Relaxed structures: P63/mmc Ru(10-11) on R-3c Ga2O3(01-12)

4 cells of Ru(10-11) on 2 of Ga2O3(01-12), with [1-210] along [01-1-1]; the film is strained by +2.5% and −1.5% in the plane and −0.2% along its normal. The learned potential PET-MAD placed the film on the substrate, for up to three pairs of terminations. DFT then relaxed up to 6 Å on each side of the interface, with the rest of the substrate held and the rest of the film rigid, and the same atoms of each slab alone.

The interface (Ga40O60Ru48), relaxed in r2SCAN+rVV10:
148
Lattice="0 5.3197 0 -9.971 0 0 0 0 43.2" pbc="T T F"
O -8.208 0.865 7.112
O -3.223 0.865 7.112
O -9.237 3.525 7.112
O -4.252 3.525 7.112
Ga -7.651 2.64 7.537
Ga -2.666 2.64 7.537
Ga -9.793 5.299 7.536
Ga -4.808 5.299 7.536
O -5.942 1.434 8.101
O -0.957 1.434 8.101
O -6.517 4.095 8.1
O -1.532 4.095 8.1
Ga -7.432 0.275 8.912
Ga -2.447 0.275 8.912
Ga -5.028 2.933 8.912
Ga -0.043 2.933 8.912
O -8.258 2.186 9.344
O -3.272 2.186 9.344
O -9.186 4.846 9.343
O -4.201 4.846 9.343
O -6.71 0.429 10.697
O -1.725 0.429 10.697
O -5.751 3.087 10.697
O -0.766 3.087 10.697
Ga -7.48 2.326 11.069
Ga -2.495 2.326 11.069
Ga -9.968 4.985 11.067
Ga -4.983 4.985 11.067
O -8.991 1.133 11.826
O -4.005 1.133 11.826
O -8.458 3.793 11.826
O -3.473 3.793 11.826
Ga -4.986 2.605 12.59
Ga 0 2.605 12.59
Ga -7.478 5.265 12.59
Ga -2.493 5.265 12.59
O -6.722 1.842 12.927
O -1.736 1.842 12.927
O -5.742 4.502 12.927
O -0.756 4.502 12.927
O -8.235 0.101 14.355
O -3.249 0.101 14.355
O -9.215 2.76 14.355
O -4.229 2.76 14.355
Ga -7.478 1.997 14.692
Ga -2.493 1.997 14.692
Ga -4.986 4.657 14.692
Ga 0 4.657 14.692
O -5.966 0.809 15.457
O -0.98 0.809 15.457
O -6.498 3.469 15.457
O -1.513 3.469 15.457
Ga -4.986 2.281 16.221
Ga 0 2.281 16.221
Ga -7.478 4.941 16.221
Ga -2.493 4.941 16.221
O -8.235 1.518 16.558
O -3.249 1.518 16.558
O -9.215 4.178 16.558
O -4.229 4.178 16.558
O -5.742 2.437 17.986
O -0.756 2.437 17.986
O -6.722 5.097 17.986
O -1.736 5.097 17.986
Ga -7.478 1.674 18.323
Ga -2.493 1.674 18.323
Ga -4.986 4.333 18.323
Ga 0 4.333 18.323
O -9.001 0.498 19.068
O -4.006 0.484 19.071
O -8.452 3.147 19.085
O -3.472 3.14 19.076
Ga -5.013 1.933 19.823
Ga -2.467 4.593 19.823
Ga -9.959 1.956 19.868
Ga -7.486 4.621 19.854
O -6.735 1.188 20.204
O -1.725 1.192 20.191
O -0.742 3.838 20.193
O -5.751 3.851 20.186
O -4.26 2.093 21.567
O -8.258 4.827 21.582
O -3.224 4.761 21.558
O -9.219 2.139 21.659
Ga -2.567 1.33 21.891
Ga -9.864 3.957 21.938
Ga -4.916 3.989 21.887
Ga -7.57 1.26 21.971
O -0.978 0.021 22.717
O -6.487 2.669 22.73
O -1.482 2.759 22.745
O -6.017 0.05 22.77
Ga -5.058 1.589 23.528
Ga -2.415 4.29 23.561
O -3.289 0.815 23.718
Ga -0.395 1.498 23.719
O -4.171 3.477 23.706
Ga -6.933 4.055 23.918
O -8.857 3.785 24.045
O -8.488 1.108 24.091
Ru -8.795 2.457 25.634
Ru -8.848 5.088 25.628
Ru -3.744 1.068 25.765
Ru -3.839 3.717 25.756
Ru -6.099 2.404 26.037
Ru -1.202 3.763 26.028
Ru -1.131 1.102 26.095
Ru -6.128 5.071 26.072
Ru -7.652 1.095 27.688
Ru -2.704 2.427 27.695
Ru -7.678 3.751 27.688
Ru -2.686 5.055 27.704
Ru -9.947 2.413 28.004
Ru -5.027 3.749 28.019
Ru -9.96 5.082 28
Ru -4.956 1.093 28.056
Ru -6.513 2.42 29.741
Ru -6.505 5.08 29.744
Ru -1.523 1.089 29.762
Ru -1.497 3.749 29.753
Ru -8.806 1.089 30.073
Ru -3.8 2.422 30.09
Ru -8.792 3.751 30.086
Ru -3.802 5.073 30.095
Ru -5.327 1.089 31.776
Ru -0.342 2.419 31.776
Ru -5.327 3.749 31.776
Ru -0.342 5.079 31.776
Ru -2.64 1.089 32.106
Ru -7.625 2.419 32.106
Ru -2.64 3.749 32.106
Ru -7.625 5.079 32.106
Ru -9.14 1.087 33.855
Ru -4.154 2.417 33.855
Ru -9.14 3.747 33.855
Ru -4.154 5.077 33.855
Ru -6.45 1.088 34.158
Ru -1.464 2.418 34.158
Ru -6.45 3.748 34.158
Ru -1.464 5.077 34.158
Ru -3.049 1.088 35.822
Ru -8.034 2.418 35.822
Ru -3.049 3.748 35.822
Ru -8.034 5.078 35.822
Ru -0.328 1.087 36.098
Ru -5.314 2.417 36.098
Ru -0.328 3.747 36.098
Ru -5.314 5.077 36.098

The strained slab of P63/mmc Ru(10-11) alone (Ru48), relaxed in r2SCAN+rVV10:
48
Lattice="0 5.3197 0 -9.971 0 0 0 0 24" pbc="T T F"
Ru -3.918 1.078 6.843
Ru -8.904 2.408 6.843
Ru -3.918 3.738 6.843
Ru -8.904 5.068 6.843
Ru -1.191 1.078 7.127
Ru -6.176 2.408 7.127
Ru -1.191 3.738 7.127
Ru -6.176 5.068 7.127
Ru -7.751 1.078 8.761
Ru -2.765 2.408 8.761
Ru -7.75 3.738 8.761
Ru -2.765 5.068 8.761
Ru -5.055 1.078 9.075
Ru -0.07 2.408 9.075
Ru -5.055 3.738 9.075
Ru -0.069 5.068 9.075
Ru -1.57 1.078 10.822
Ru -6.555 2.408 10.822
Ru -1.57 3.738 10.822
Ru -6.555 5.068 10.822
Ru -8.852 1.078 11.162
Ru -3.866 2.408 11.162
Ru -8.852 3.738 11.161
Ru -3.866 5.068 11.161
Ru -5.381 1.078 12.844
Ru -0.396 2.408 12.844
Ru -5.381 3.738 12.844
Ru -0.396 5.068 12.844
Ru -2.694 1.078 13.173
Ru -7.68 2.408 13.173
Ru -2.694 3.738 13.173
Ru -7.68 5.068 13.173
Ru -9.194 1.076 14.922
Ru -4.208 2.406 14.922
Ru -9.194 3.736 14.922
Ru -4.208 5.066 14.922
Ru -6.504 1.077 15.225
Ru -1.518 2.407 15.225
Ru -6.504 3.737 15.225
Ru -1.518 5.067 15.225
Ru -3.103 1.077 16.889
Ru -8.089 2.407 16.889
Ru -3.103 3.737 16.889
Ru -8.089 5.067 16.889
Ru -0.382 1.077 17.166
Ru -5.368 2.406 17.166
Ru -0.382 3.736 17.166
Ru -5.368 5.066 17.166
